Relaxed point defects in Zn2HAsO5 (P-1)

Each is one defect in a periodic cell, named by the atoms that it adds and removes. Nearby atoms may have rearranged, and its site needn't be the most stable one. Unless it was free, the lattice is the bulk crystal's, which may come from another functional.

In in place of one Zn atom (As10H10InO50Zn19, charge +1), relaxed in r2SCAN:
90
Lattice="1.8651 7.2975 6.3663 7.0446 -4.3363 6.3302 9.6037 -1.5126 -6.3703" pbc="T T T"
In 10.334 0.316 -4.386
O 9.893 -1.688 -3.962
O 10.959 0.02 -2.365
O 5.333 0.084 -2.399
O 11.926 -3.274 -2.304
Zn 10.563 -1.919 -1.924
As 6.299 1.115 -1.458
As 11.889 1.12 -1.428
O 8.827 -2.606 -1.273
O 9.066 3.213 -1.253
O 7.797 0.386 -1.104
Zn 3.532 1.434 -0.114
Zn 14.467 -4.388 -0.035
O 5.804 -1.457 -0.044
Zn 7.773 -1.472 -0.001
O 11.429 -1.477 -0.045
Zn 13.395 -1.496 -0.034
O 5.478 1.439 0.009
Zn 9.085 1.438 0.013
O 11.06 1.417 0.027
O 11.653 4.33 -0.048
O 3.474 -0.406 1.034
O 14.713 -0.434 1.025
O 9.107 -0.432 1.06
O 9.331 5.366 1.076
O 13.423 -3.26 1.239
O 13.645 2.551 1.242
O 8.009 2.561 1.267
As 10.601 -1.165 1.424
As 4.968 -1.135 1.415
As 10.804 4.589 1.411
H 3.2 2.81 1.92
Zn 11.707 -4.007 1.956
H 8.425 -3.005 1.964
H 13.997 -2.987 1.981
Zn 6.3 1.823 1.979
Zn 11.958 1.778 1.983
H 8.622 2.794 1.994
H 14.261 2.793 1.963
O 10.347 -2.608 2.266
O 15.972 -2.535 2.295
O 4.936 3.229 2.281
O 10.568 3.159 2.264
O 5.891 -0.088 2.379
O 11.56 -0.135 2.369
O 12.609 1.538 3.945
O 13.586 -1.779 4.023
O 6.959 1.567 3.962
O 2.458 4.037 4.027
O 7.921 -1.736 4.067
O 8.145 4.057 4.062
H 9.901 -1.35 4.303
Zn 12.231 -0.38 4.34
Zn 6.557 -0.338 4.34
H 4.492 4.463 4.333
H 4.264 -1.357 4.358
H 15.49 -1.367 4.359
H 10.077 4.457 4.369
Zn 6.797 5.466 4.368
As 7.689 -3.19 4.88
As 7.901 2.617 4.906
As 13.536 2.582 4.908
O 10.5 -1.113 5.039
O 4.873 -1.11 5.085
O 5.08 4.71 5.075
O 9.172 -3.924 5.26
O 3.783 1.904 5.269
O 9.402 1.89 5.26
O 15.033 1.857 5.276
O 13.065 0.01 6.3
Zn 15.029 -0.01 6.342
Zn 9.444 0.055 6.271
Zn 10.731 2.925 6.346
Zn 5.115 2.957 6.334
O 6.86 -2.894 6.374
O 7.469 -0.029 6.354
O 7.08 2.9 6.382
O 12.703 2.909 6.367
Zn 4.022 5.821 6.357
O 10.74 1.057 7.4
O 9.569 -1.77 7.568
O 9.665 4.05 7.617
As 12.241 0.338 7.762
As 6.62 0.413 7.769
Zn 7.947 3.344 8.329
O 6.579 4.724 8.632
O 7.54 1.435 8.746
O 13.178 1.373 8.724
O 8.582 3.077 10.327
Zn 8.197 1.149 10.713

In in place of one Zn atom (As10H10InO50Zn19, charge -1), loosely relaxed in r2SCAN:
90
Lattice="1.8651 7.2975 6.3663 7.0446 -4.3363 6.3302 9.6037 -1.5126 -6.3703" pbc="T T T"
In 10.312 0.316 -4.387
O 9.898 -1.733 -3.944
O 10.936 0.023 -2.35
O 5.333 0.091 -2.399
O 11.94 -3.272 -2.309
Zn 10.563 -1.914 -1.939
As 6.296 1.124 -1.454
As 11.899 1.114 -1.435
O 8.828 -2.619 -1.269
O 9.076 3.192 -1.27
O 7.793 0.38 -1.102
Zn 3.514 1.453 -0.088
Zn 14.484 -4.399 -0.035
O 5.794 -1.455 -0.045
Zn 7.769 -1.472 -0.005
O 11.424 -1.493 -0.043
Zn 13.396 -1.472 -0.035
O 5.472 1.441 0.019
Zn 9.108 1.421 -0.003
O 11.086 1.42 0.043
O 11.623 4.314 -0.049
O 14.692 -0.39 1.041
O 3.464 -0.399 1.052
O 9.104 -0.436 1.068
O 9.311 5.351 1.092
O 13.423 -3.26 1.229
O 8.003 2.541 1.246
O 13.637 2.566 1.252
As 10.6 -1.176 1.429
As 4.961 -1.136 1.425
As 10.787 4.557 1.435
H 3.203 2.848 1.938
Zn 11.718 -4.001 1.954
H 8.417 -3 1.966
H 14.028 -3.001 1.955
Zn 6.296 1.813 1.977
Zn 11.95 1.772 1.976
H 8.628 2.768 1.965
H 14.252 2.809 1.975
O 10.336 -2.624 2.273
O 15.904 -2.543 2.319
O 10.511 3.101 2.262
O 4.961 3.239 2.314
O 5.9 -0.097 2.388
O 11.561 -0.148 2.378
O 12.598 1.542 3.944
O 13.581 -1.764 4.035
O 7.949 -1.72 4.025
O 6.971 1.569 3.95
O 2.492 4.046 4.033
O 8.153 4.066 4.056
H 15.515 -1.393 4.331
H 9.88 -1.328 4.302
Zn 12.219 -0.374 4.349
H 4.249 -1.337 4.355
Zn 6.568 -0.344 4.363
H 4.479 4.476 4.354
H 10.082 4.452 4.367
Zn 6.794 5.47 4.372
As 7.699 -3.183 4.847
As 7.907 2.619 4.901
As 13.548 2.578 4.898
O 10.489 -1.096 5.033
O 4.863 -1.096 5.08
O 5.076 4.725 5.088
O 9.194 -3.922 5.235
O 15.047 1.843 5.258
O 3.811 1.908 5.255
O 9.409 1.887 5.265
O 6.859 -2.894 6.341
O 7.434 -0.021 6.348
O 13.067 0.012 6.303
Zn 15.041 -0.021 6.323
Zn 9.428 0.052 6.301
Zn 5.12 2.968 6.35
O 7.092 2.918 6.38
Zn 10.74 2.924 6.352
O 12.719 2.905 6.365
Zn 3.994 5.846 6.364
O 10.751 1.072 7.414
O 9.587 -1.714 7.567
O 9.666 4.059 7.61
As 12.251 0.339 7.774
As 6.587 0.398 7.789
Zn 7.949 3.329 8.323
O 6.577 4.712 8.634
O 7.555 1.42 8.736
O 13.193 1.383 8.726
O 8.63 3.058 10.271
Zn 8.213 1.147 10.705

In in place of one Zn atom (As10H10InO50Zn19, atomic moments summing to 0.6 μB), loosely relaxed in r2SCAN:
90
Lattice="1.8651 7.2975 6.3663 7.0446 -4.3363 6.3302 9.6037 -1.5126 -6.3703" pbc="T T T"
In 10.329 0.319 -4.382
O 9.901 -1.701 -3.954
O 10.941 0.024 -2.36
O 5.334 0.086 -2.398
O 11.932 -3.272 -2.303
Zn 10.561 -1.913 -1.936
As 6.298 1.121 -1.455
As 11.888 1.115 -1.431
O 8.826 -2.611 -1.271
O 9.068 3.205 -1.259
O 7.795 0.385 -1.099
Zn 3.521 1.44 -0.109
O 11.638 4.321 -0.05
Zn 14.482 -4.39 -0.032
O 5.8 -1.457 -0.043
Zn 7.772 -1.471 0
O 11.425 -1.489 -0.044
Zn 13.393 -1.483 -0.034
O 5.473 1.44 0.013
Zn 9.097 1.434 0.008
O 11.074 1.421 0.04
O 3.469 -0.406 1.036
O 14.701 -0.412 1.028
O 9.107 -0.434 1.067
O 9.325 5.357 1.085
O 13.423 -3.261 1.236
O 13.643 2.556 1.245
O 8.004 2.552 1.26
As 10.605 -1.169 1.427
As 4.964 -1.135 1.422
As 10.804 4.577 1.427
H 3.217 2.822 1.917
Zn 11.712 -4.001 1.956
H 8.425 -3.006 1.964
H 14.008 -2.993 1.972
Zn 6.293 1.82 1.978
Zn 11.954 1.778 1.981
H 8.62 2.781 1.984
H 14.259 2.799 1.966
O 10.341 -2.614 2.272
O 15.943 -2.545 2.309
O 10.539 3.132 2.264
O 4.941 3.235 2.299
O 5.891 -0.089 2.385
O 11.564 -0.14 2.375
O 12.605 1.539 3.946
O 13.587 -1.772 4.027
O 7.933 -1.729 4.048
O 6.96 1.565 3.956
O 2.468 4.042 4.032
O 8.148 4.06 4.056
H 15.5 -1.378 4.347
H 9.897 -1.339 4.293
Zn 12.229 -0.377 4.344
H 4.495 4.467 4.336
H 4.256 -1.347 4.357
Zn 6.561 -0.343 4.352
H 10.078 4.456 4.367
Zn 6.797 5.468 4.372
As 7.69 -3.189 4.866
As 7.902 2.616 4.9
As 13.541 2.58 4.905
O 10.497 -1.105 5.03
O 4.866 -1.101 5.083
O 5.08 4.715 5.079
O 9.182 -3.925 5.24
O 3.795 1.91 5.263
O 9.404 1.886 5.259
O 15.041 1.855 5.274
Zn 9.437 0.046 6.283
O 13.064 0.011 6.305
Zn 15.033 -0.012 6.336
Zn 10.733 2.924 6.344
Zn 5.12 2.96 6.34
O 6.866 -2.894 6.366
O 7.453 -0.027 6.354
O 7.09 2.909 6.38
O 12.709 2.905 6.368
Zn 4.007 5.83 6.356
O 10.744 1.064 7.403
O 9.583 -1.746 7.563
O 9.668 4.052 7.614
As 12.244 0.339 7.771
As 6.601 0.404 7.781
Zn 7.948 3.338 8.327
O 6.577 4.718 8.633
O 7.542 1.432 8.741
O 13.182 1.382 8.726
O 8.6 3.069 10.298
Zn 8.201 1.15 10.707
